Relaxed structures from a DFT study of C on Si's site next to interstitial O in Si3N4 (P63/m)

They can include metastable forms, forms that only their symmetry keeps from distorting, and reference structures, such as a clean host or a free molecule. Many lattices were held, and may come from another functional. Learned potentials proposed many of the starting structures, and made any amorphous part.

A supercell with the defect (1 C, 96 N, 1 O and 71 Si atoms, charge -1, net moment 1 μB), relaxed in HSE06:
169
Lattice="0 -13.173 0 11.4082 -6.5865 0 -3.8027 6.5865 11.6245" pbc="T T T"
C 1.098 -0.741 0.296
N 1.009 -2.14 0.583
N 8.625 -15.348 0.731
Si 5.417 -14.671 0.741
Si 10.024 -14.323 0.74
N 5.258 -12.955 0.732
N 8.973 -11.21 0.722
Si -0.19 -10.498 0.746
Si 7.386 -10.503 0.732
N -0.01 -8.77 0.735
N 4.822 -8.756 0.71
N 7.607 -8.79 0.717
Si 1.592 -8.124 0.731
Si 9.198 -8.102 0.713
Si 6.232 -7.746 0.717
N 1.404 -6.392 0.726
N 8.941 -6.383 0.721
N 5.18 -4.711 0.721
Si 3.615 -3.954 0.723
N 3.89 -2.265 0.669
O 0.205 -0.042 0.741
N 1.46 -11.013 0.766
N 0.023 -4.348 2.127
Si 0.234 -2.616 2.127
N 10.385 -17.566 2.19
Si 7.824 -15.848 2.185
N 6.258 -15.123 2.191
N 10.003 -13.355 2.188
Si 5.154 -12.015 2.189
Si 2.255 -11.641 2.217
Si 9.834 -11.623 2.174
N 6.589 -10.999 2.185
N 3.837 -10.917 2.191
Si 4.026 -9.228 2.182
N 10.021 -8.573 2.165
N 2.447 -8.51 2.189
N 6.211 -6.81 2.182
Si 1.383 -5.421 2.168
Si 8.993 -5.431 2.172
Si 6.024 -5.088 2.177
N 2.794 -4.415 2.173
N 7.608 -4.39 2.185
N 2.529 -13.255 2.278
N 8.632 -15.337 3.636
Si 5.401 -14.679 3.627
Si 10.028 -14.305 3.646
N 5.258 -12.957 3.648
N 8.994 -11.195 3.637
Si -0.204 -10.476 3.64
Si 7.399 -10.502 3.631
N -0.004 -8.755 3.644
N 7.614 -8.785 3.638
N 4.825 -8.737 3.646
Si 1.593 -8.093 3.634
Si 9.204 -8.108 3.619
Si 6.238 -7.743 3.639
N 1.397 -6.364 3.628
N 9.022 -6.38 3.628
N 5.18 -4.629 3.626
Si 3.6 -3.897 3.619
N 1.034 -2.152 3.591
N 3.818 -2.191 3.584
Si 2.445 -1.086 3.555
N 1.387 -11.116 3.661
Si 0.229 -2.657 5.045
Si 5.189 -12.012 5.088
Si 2.209 -11.664 5.076
N 3.806 -10.976 5.094
N 6.595 -10.99 5.094
Si 4.01 -9.26 5.085
N 2.431 -8.534 5.093
N -1.412 -6.783 5.115
N 6.21 -6.791 5.092
Si 1.38 -5.42 5.079
Si 8.992 -5.428 5.078
Si -1.586 -5.055 5.097
Si 6.015 -5.067 5.08
N 0.004 -4.378 5.071
N 2.787 -4.406 5.074
N 7.607 -4.388 5.081
Si 7.817 -2.671 5.077
N -1.366 -1.965 5.073
N 6.229 -1.974 5.084
N 2.388 -0.213 5.102
N -1.022 2.189 5.091
N 8.62 -15.347 6.533
N 5.22 -12.967 6.542
N 1.375 -11.201 6.543
Si -0.207 -10.499 6.544
Si 7.399 -10.498 6.547
N 4.816 -8.761 6.544
N 7.611 -8.782 6.54
Si 1.588 -8.102 6.543
Si 9.205 -8.107 6.526
Si 6.225 -7.747 6.539
N 1.4 -6.377 6.535
N 9.024 -6.381 6.531
N 5.169 -4.626 6.533
Si 3.586 -3.913 6.53
N 1.017 -2.19 6.526
N 3.798 -2.199 6.527
Si 5.386 -1.52 6.527
Si 2.412 -1.156 6.527
N 8.982 -11.21 6.556
N -0.005 -8.778 6.57
Si -1.387 -7.737 6.573
Si 5.184 -12.02 7.994
N 3.798 -10.984 7.994
N 6.585 -10.995 7.999
Si 4.005 -9.267 7.994
N 2.415 -8.557 8.002
N 6.188 -6.802 7.993
Si 1.37 -5.438 7.993
Si -1.603 -5.075 8.022
Si 6.001 -5.081 7.984
N -0.01 -4.404 7.988
N 2.777 -4.423 7.984
N 7.592 -4.411 7.971
Si 0.206 -2.689 7.975
Si 7.794 -2.697 7.958
N -1.373 -1.972 7.981
N 6.217 -1.981 7.978
N 2.377 -0.216 7.992
Si -2.422 1.149 7.986
Si 2.205 1.511 7.989
N -1.021 2.177 7.998
N -1.435 -6.811 8.058
N 4.818 -8.771 9.443
N 7.602 -8.779 9.445
Si 6.218 -7.75 9.446
N 5.163 -4.634 9.437
Si 3.581 -3.918 9.438
N 1.01 -2.207 9.438
N 3.789 -2.205 9.42
Si -2.209 -1.532 9.438
Si 5.376 -1.527 9.428
Si 2.406 -1.173 9.434
N -2.394 0.193 9.432
N 5.218 0.202 9.445
N 1.375 1.971 9.446
N -2.812 4.335 9.412
Si 7.387 -10.492 9.457
N -0.023 -8.78 9.53
Si 1.581 -8.109 9.462
Si -1.452 -7.787 9.519
N 1.387 -6.387 9.45
N -2.427 -4.579 9.46
Si -0.216 2.662 9.46
Si 7.76 -2.763 10.831
Si 5.186 -12.018 10.904
N 3.802 -10.978 10.891
N 6.585 -10.986 10.911
Si 4.016 -9.264 10.902
N 2.441 -8.542 10.899
N 6.171 -6.809 10.899
Si 1.386 -5.443 10.91
Si 5.984 -5.095 10.894
N 7.587 -4.452 10.883
N -0.019 -4.442 10.892
N 2.778 -4.408 10.892
Si 0.2 -2.707 10.896
N -1.369 -1.964 10.891
N 6.195 -2.014 10.867
N 2.402 -0.225 10.877
Si -2.417 1.123 10.895
Si 2.219 1.496 10.892
N -1.016 2.137 10.899
N -1.786 -6.832 10.96
Si -1.645 -5.047 10.952
